Relaxed surfaces of Sr3Sc2Zn2As2O5 (I4/mmm)

Miller indices refer to the conventional cell with roughly a = 4.1 Å, c = 27.7 Å. A slab's termination, or an adsorbate's site, needn't be the most stable one. Unless it was free, the lattice is the bulk crystal's, which may come from another functional.

A (105) slab (16 As, 40 O, 16 Sc, 24 Sr and 16 Zn atoms), relaxed in r2SCAN with the first 42 atoms held:
112
Lattice="8.2315 0 0 -2.0579 17.0811 0 0 0 28.5408" pbc="T T F"
Sr 0 2.964 12.036
Sr 4.116 2.964 12.036
O 2.058 10.171 12.319
O 6.174 10.171 12.319
As 2.058 13.875 12.536
As 6.174 13.875 12.536
O 2.058 7.164 12.628
O 6.174 7.164 12.628
As 2.058 0.454 12.72
As 6.174 0.454 12.72
O 2.058 4.157 12.936
O 6.174 4.157 12.936
Sr 0 11.364 13.219
Sr 4.116 11.364 13.219
Zn 0 15.085 13.449
Zn 4.116 15.085 13.449
Sc 2.058 8.737 13.815
Sc 6.174 8.737 13.815
O 0 8.932 13.962
O 4.116 8.932 13.962
Sr 0 5.924 14.27
Sr 4.116 5.924 14.27
O 0 2.917 14.579
O 4.116 2.917 14.579
Sc 2.058 3.112 14.726
Sc 6.174 3.112 14.726
Zn 2.058 13.845 15.092
Zn 6.174 13.845 15.092
Sr 0 0.485 15.321
Sr 4.116 0.485 15.321
O 2.058 7.692 15.604
O 6.174 7.692 15.604
As 2.058 11.395 15.821
As 6.174 11.395 15.821
O 2.058 4.685 15.913
O 6.174 4.685 15.913
As 0 15.056 16.005
As 4.116 15.056 16.005
O 2.058 1.678 16.222
O 6.174 1.678 16.222
Sr 0 8.885 16.505
Sr 4.116 8.885 16.505
O 0 7.837 7.762
O 4.116 7.695 7.904
Sc 2.067 7.981 8.279
Sc 6.164 7.983 8.279
Sr 0 10.998 8.256
Sr -0.002 5.315 8.791
Sr 4.117 5.318 8.803
Zn -0.01 1.678 8.859
Zn 4.126 1.678 8.856
O 1.811 12.523 8.986
O 6.421 12.525 8.987
As 2.07 16.341 9.171
As 6.162 16.34 9.169
As 2.058 2.936 9.287
As 6.173 2.95 9.283
Sr 4.115 13.615 9.348
O 2.029 6.48 9.511
O 6.202 6.487 9.514
O 1.899 9.467 9.491
O 6.333 9.471 9.489
Sr 0.001 13.966 9.931
Zn 2.058 0.383 10.149
Zn 6.174 0.338 10.158
Sc 2.09 11.247 10.51
Sc 6.141 11.249 10.509
O 0 11.266 10.732
O 4.116 11.416 10.688
Sr 4.117 8.587 11.13
Sr -0.001 8.624 11.16
O 0 5.386 11.278
O 4.116 5.424 11.275
Sc 2.052 5.576 11.449
Sc 6.18 5.576 11.448
Zn 6.157 16.315 11.749
Zn 2.075 16.314 11.751
Zn -0.017 12.616 16.79
Zn 4.132 12.615 16.792
Sc 2.064 6.273 17.092
Sc 6.167 6.273 17.093
O 0 6.425 17.265
O 4.116 6.463 17.263
Sr 4.116 3.225 17.381
Sr -0.001 3.262 17.411
O 4.116 0.583 17.809
O 0 0.433 17.853
Sc 2.025 0.602 18.031
Sc 6.206 0.6 18.031
Zn 2.058 11.466 18.392
Zn 6.173 11.511 18.382
Sr 2.057 14.964 18.61
O 2.217 2.382 19.05
O 2.086 5.369 19.03
O 6.145 5.362 19.027
O 6.014 2.378 19.052
Sr 6.174 15.315 19.193
As 2.058 8.913 19.254
As 6.174 8.899 19.257
As -0.012 12.589 19.37
As 4.127 12.59 19.372
O 0.247 16.407 19.555
O 3.868 16.405 19.553
Sr -0.001 6.531 19.737
Sr 4.117 6.534 19.75
Zn -0.01 10.171 19.685
Zn 4.126 10.171 19.682
Sr 4.116 0.851 20.285
Sc 2.049 3.868 20.261
Sc 6.183 3.866 20.262
O 0 4.154 20.637
O 4.115 4.012 20.779

A (105) slab (8 As, 20 O, 8 Sc, 12 Sr and 8 Zn atoms), relaxed in r2SCAN with the first 22 atoms held:
56
Lattice="4.1157 0 0 -2.0579 17.0811 0 0 0 28.2322" pbc="T T F"
Zn 2.058 16.324 11.807
Sr 0 2.964 12.036
O 2.058 10.171 12.319
As 2.058 13.875 12.536
O 2.058 7.164 12.628
As 2.058 0.454 12.72
O 2.058 4.157 12.936
Sr 0 11.364 13.219
Zn 0 15.085 13.449
Sc 2.058 8.737 13.815
O 0 8.932 13.962
Sr 0 5.924 14.27
O 0 2.917 14.579
Sc 2.058 3.112 14.726
Zn 2.058 13.845 15.092
Sr 0 0.485 15.321
O 2.058 7.692 15.604
As 2.058 11.395 15.821
O 2.058 4.685 15.913
As 0 15.056 16.005
O 2.058 1.678 16.222
Sr 0 8.885 16.505
O 0 8.003 7.867
Sr 0 10.945 8.246
Sc 2.058 8.065 8.276
Sr 0 5.379 8.814
Zn 0 1.748 8.852
O 2.058 12.473 8.91
As 2.058 16.416 9.16
As 2.058 3.019 9.258
O 2.058 9.666 9.35
O 2.058 6.594 9.533
Sr 0 14.029 9.855
Zn 2.058 0.416 10.194
O 0 11.385 10.65
Sc 2.058 11.359 10.62
O 0 5.47 11.257
Sr 0 8.469 11.263
Sc 2.058 5.553 11.474
Zn 0 12.642 16.807
Sc 2.058 6.247 17.128
O 0 6.502 17.234
Sr 0 3.169 17.489
O 0 0.548 17.782
Sc 2.058 0.714 18.193
Zn 2.058 11.483 18.403
O 2.058 2.628 18.895
O 2.058 5.526 19.07
Sr 2.058 15.326 19.057
As 2.058 8.999 19.226
As 0 12.646 19.342
O 0 16.326 19.437
Zn 0 10.24 19.686
Sr 0 6.581 19.782
Sc 2.058 3.947 20.269
O 0 4.282 20.669

A (103) slab (6 As, 15 O, 6 Sc, 9 Sr and 6 Zn atoms), relaxed in r2SCAN with the first 19 atoms held:
42
Lattice="4.1157 0 0 -2.0579 14.9668 0 0 0 27.2166" pbc="T T F"
Sr 0 7.344 11.449
Sc 2.058 13.367 11.917
Zn 0 3.664 12.042
O 0 13.589 12.018
O 2.058 8.705 12.066
As 2.058 5.045 12.667
Sr 0 10.723 12.979
As 0 1.434 13.291
Zn 2.058 2.815 13.917
O 0 7.856 13.94
O 2.058 12.74 13.893
Sc 2.058 8.079 14.041
Sr 0 14.101 14.509
O 2.058 9.874 14.854
Sr 0 5.646 15.199
Sc 2.058 11.669 15.667
Zn 0 1.966 15.791
O 2.058 7.008 15.815
O 0 11.891 15.767
Sr 0 9.182 7.824
O 2.058 10.49 8.339
Zn 0 5.496 8.625
As 2.058 6.837 8.734
As 0 3.18 9.473
Sr 0 12.342 9.614
O 2.058 14.178 10.032
Zn 2.058 4.446 10.182
O 0 9.624 10.204
Sc 2.058 9.757 10.293
Sr 2.058 0.791 10.58
O 2.058 11.508 11.219
As 2.058 3.368 16.444
Sr 0 8.876 16.701
As 2.058 14.756 17.208
Zn 2.058 1.111 17.376
O 0 6.346 17.636
Sc 2.058 6.493 17.713
O 2.058 11.279 17.743
O 2.058 8.42 18.232
Sr 0 12.525 18.197
Sc 2.058 10.044 19.262
O 0 10.438 19.588

A (001) slab (4 As, 10 O, 4 Sc, 6 Sr and 4 Zn atoms), relaxed in r2SCAN with the first 10 atoms held:
28
Lattice="4.1157 0 0 0 8.2315 0 0 0 29.0343" pbc="T T F"
As 0 0 12.324
As 0 4.116 12.324
Sr 2.058 2.058 13.916
Sr 2.058 6.174 13.916
O 2.058 0 15.411
O 0 2.058 15.411
O 2.058 4.116 15.411
O 0 6.174 15.411
Sc 0 0 15.655
Sc 0 4.116 15.655
Sr 0 0 8.333
As 2.058 2.06 9.268
As 2.058 6.171 9.267
Zn 2.058 4.116 10.742
Zn 0 2.101 10.814
Zn 0 6.13 10.814
Zn 2.058 0 10.871
Sr 2.058 2.058 17.46
O 0 0.305 17.624
O 0 3.812 17.623
Sr 2.058 6.174 17.861
O 0 6.174 19.286
Sc 0 4.15 19.543
Sc 0 8.198 19.543
O 2.058 0.111 19.844
O 2.058 4.006 19.844
O 0 2.058 20.292
Sr 2.058 2.058 21.242

A (101) slab (6 As, 15 O, 6 Sc, 9 Sr and 6 Zn atoms), relaxed in r2SCAN with the first 14 atoms held:
42
Lattice="4.1157 0 0 -2.0579 13.7887 0 0 0 27.1483" pbc="T T F"
O 0 10.371 11.77
Sc 2.058 10.612 11.806
O 2.058 12.56 12.1
Sc 0 0.72 12.394
O 2.058 0.961 12.431
As 0 4.013 12.891
Zn 2.058 5.512 13.118
Sr 0 8.586 13.581
O 2.058 10.063 13.804
Sr 0 12.253 14.135
O 0 0.654 14.465
Sr 2.058 2.132 14.688
Zn 0 5.205 15.152
As 2.058 6.704 15.379
O 0 10.83 7.734
Sc 2.058 11.261 7.935
Sc 0 1.304 8.475
O 2.058 1.468 8.502
O 2.058 13.094 8.539
As 0 4.714 8.688
Zn 2.058 5.84 9.177
Sr 0 9.105 9.561
O 2.058 10.409 9.701
Sr 0 13.049 10.08
O 0 1.386 10.442
Sr 2.058 2.837 10.613
Zn 0 5.757 11.033
As 2.058 7.312 11.283
O 0 9.764 15.897
Sc 2.058 9.936 15.897
O 2.058 11.937 16.08
Sc 0 0.104 16.453
O 2.058 0.234 16.495
As 0 3.293 16.97
Zn 2.058 4.913 17.209
Sr 0 11.629 17.789
Sr 0 8.094 17.916
O 2.058 9.68 17.936
O 0 0.023 18.527
Sr 2.058 1.399 18.68
Zn 0 4.787 19.032
As 2.058 5.913 19.527
